Relaxed structures: Fd-3m ZnGa2O4(110) on Fd-3m C(110)

1 cell of ZnGa2O4(110) on 6 of C(110), with [1-10] along [1-1-1]; the film is strained by +4.8% and +4.8% in the plane and −3.0% along its normal. The learned potential PET-MAD placed the film on the substrate, for up to three pairs of terminations. DFT then relaxed up to 6 Å on each side of the interface, with the rest of the substrate held and the rest of the film rigid, and the same atoms of each slab alone.

The strained slab of Fd-3m ZnGa2O4(110) alone (28 Ga, 56 O and 14 Zn atoms), relaxed in r2SCAN+rVV10:
98
Lattice="5.0329 3.5588 0 -5.0329 7.1176 0 0 0 33.6" pbc="T T F"
O -4.125 6.982 6.725
O -1.191 2.833 7.03
Ga -0.083 1.266 7.087
Zn -3.294 5.808 8.03
O -1.264 5.619 8.304
O 1.24 7.391 8.304
O 0.934 2.341 8.37
Ga -0.328 3.997 8.397
O 3.598 4.225 8.37
Ga 2.457 5.967 8.398
Zn 2.815 2.507 8.656
O 1.091 4.945 9.383
Ga -0.176 6.736 9.421
O -1.3 2.988 9.735
O -1.319 8.355 9.748
Ga -0.116 1.314 9.78
O -3.991 6.795 9.8
O 1.119 2.038 11.129
O 3.824 3.95 11.13
Zn 1.762 3.996 11.096
O -1.338 6.004 11.092
Ga -2.627 7.513 11.107
O 0.905 7.589 11.094
Ga -0.089 9.307 11.107
Zn -2.112 4.139 11.163
O -3.974 6.772 12.403
O -1.322 8.359 12.403
Ga -0.131 1.338 12.518
Ga -0.131 6.676 12.519
O -1.322 3.021 12.636
O 1.059 4.991 12.634
O 0.93 2.257 13.946
Zn 2.986 2.27 13.946
Ga -0.133 4.006 13.947
O 3.682 4.206 13.945
Zn -3.248 5.744 13.946
O -1.193 5.756 13.945
Ga 2.384 5.785 13.947
O 1.09 7.366 13.946
O -1.322 3.02 15.257
O 1.059 4.992 15.258
Ga -0.131 1.338 15.374
Ga -0.131 6.676 15.373
O -3.974 6.771 15.489
O -1.322 8.359 15.49
O 1.09 2.028 16.801
Zn -2.047 4.05 16.8
Zn 1.785 3.964 16.801
O 3.84 3.977 16.8
O -1.351 5.985 16.8
Ga -2.649 7.564 16.801
O 0.93 7.596 16.8
Ga -0.133 9.344 16.801
O -3.974 6.772 18.112
O -1.322 8.359 18.112
Ga -0.131 1.338 18.227
Ga -0.131 6.676 18.228
O -1.322 3.021 18.345
O 1.059 4.991 18.344
O 0.93 2.257 19.655
Zn 2.986 2.27 19.655
Ga -0.133 4.006 19.656
O 3.682 4.206 19.655
Zn -3.248 5.744 19.655
O -1.193 5.756 19.654
Ga 2.384 5.785 19.656
O 1.09 7.366 19.655
O -1.322 3.02 20.966
O 1.059 4.992 20.967
Ga -0.131 1.338 21.083
Ga -0.131 6.676 21.082
O -3.974 6.771 21.198
O -1.322 8.359 21.199
Zn -2.113 4.139 22.435
O 1.121 2.038 22.472
O 3.823 3.948 22.47
Zn 1.764 3.993 22.504
O -1.336 6.002 22.511
Ga -2.628 7.51 22.497
O 0.906 7.59 22.508
Ga -0.089 9.306 22.497
Ga -0.117 1.313 23.821
O -3.992 6.796 23.801
O -1.297 2.985 23.866
O -1.317 8.351 23.855
O 1.089 4.948 24.213
Ga -0.175 6.737 24.184
Zn 2.825 2.49 24.965
O 0.94 2.351 25.236
Ga -0.323 3.995 25.201
O 3.592 4.221 25.235
Ga 2.458 5.961 25.201
O -1.26 5.618 25.305
O 1.242 7.385 25.306
Zn -3.286 5.8 25.573
Ga -0.081 1.266 26.515
O -1.191 2.831 26.565
O -4.126 6.978 26.872
